Crystal record: V5Ru6Zn (Cmmm)

The starting structure is a guess, made by putting other elements into another crystal's structure, and relaxing or resizing it with learned potentials.

The geometry is from r2SCAN (our DFT code, 500 eV cutoff) under symmetry constraints. Single-point runs followed with the hybrid HSE06 (our DFT code). Values from PBEsol (our DFT code) and the machine-learned potential PET-MAD-S 1.6 follow a separate relaxation.

Computing times, on virtual CPUs of a shared AMD EPYC server
Method | k-points | One run
r2SCAN (our DFT code) | 7×7×5 | 60 s on 1 CPU
r2SCAN (VASP) | 7×7×5 | not given
PBEsol (our DFT code) | 7×7×5 | 48 s on 1 CPU
r2SCAN+SOC (our DFT code) | 7×7×5 | 69 s on 4 CPUs
HSE06 (our DFT code) | 7×7×5 | 1.9 min on 8 CPUs
HISS (our DFT code) | 7×7×5 | 2.6 min on 8 CPUs
PET-MAD-S 1.6 | n/a | under 1 s on 1 CPU
One run is the wall time to compute the 12-atom cell from scratch, at fixed geometry with those k-points, plus any analysis of its bands, orbitals and charges, which differs between methods.

HSE06 tends to make a metal's bands too wide and its moments too large, so a GGA is often nearer to measurement. The density of states is a broadened average over interpolated bands, and can be 20% or more from the value at the Fermi level itself.

The crystal is orthorhombic, Cmmm (No. 65), with a = 4.213 Å, b = 12.652 Å, c = 5.976 Å. Its sites are V 2a (0, 0, 0), 4i (0, 0.3304, 0), 4j (0, 0.3392, 1/2); Zn 2d (0, 0, 1/2); Ru 4l (0, 1/2, 0.247), 8n (0, 0.1688, 0.252).

Property | r2SCAN | HSE06 | PBEsol | PET-MAD-S 1.6
Formation energy (eV/atom) | −0.342 | n/a | −0.270 | −0.354
Volume per atom (Å³) | 13.27 | n/a | 13.07 | 13.40
Bulk modulus (GPa) | n/a | n/a | 270 | 199
Density of states within 0.4 eV of E_F (states/eV per atom) | 1.02 | 0.77 | 1.06 | n/a
Shear modulus (GPa) | n/a | n/a | 107 | 87
Debye temperature from elasticity (K) | n/a | n/a | 467 | 423
Highest phonon at Γ (cm⁻¹) | n/a | n/a | 293 | 295

It has no band gap in r2SCAN, and the states at the Fermi level are mainly V d and Ru d. It has none in HSE06 or HISS either.

At 0 K, PBEsol finds no imaginary vibration at the zone centre.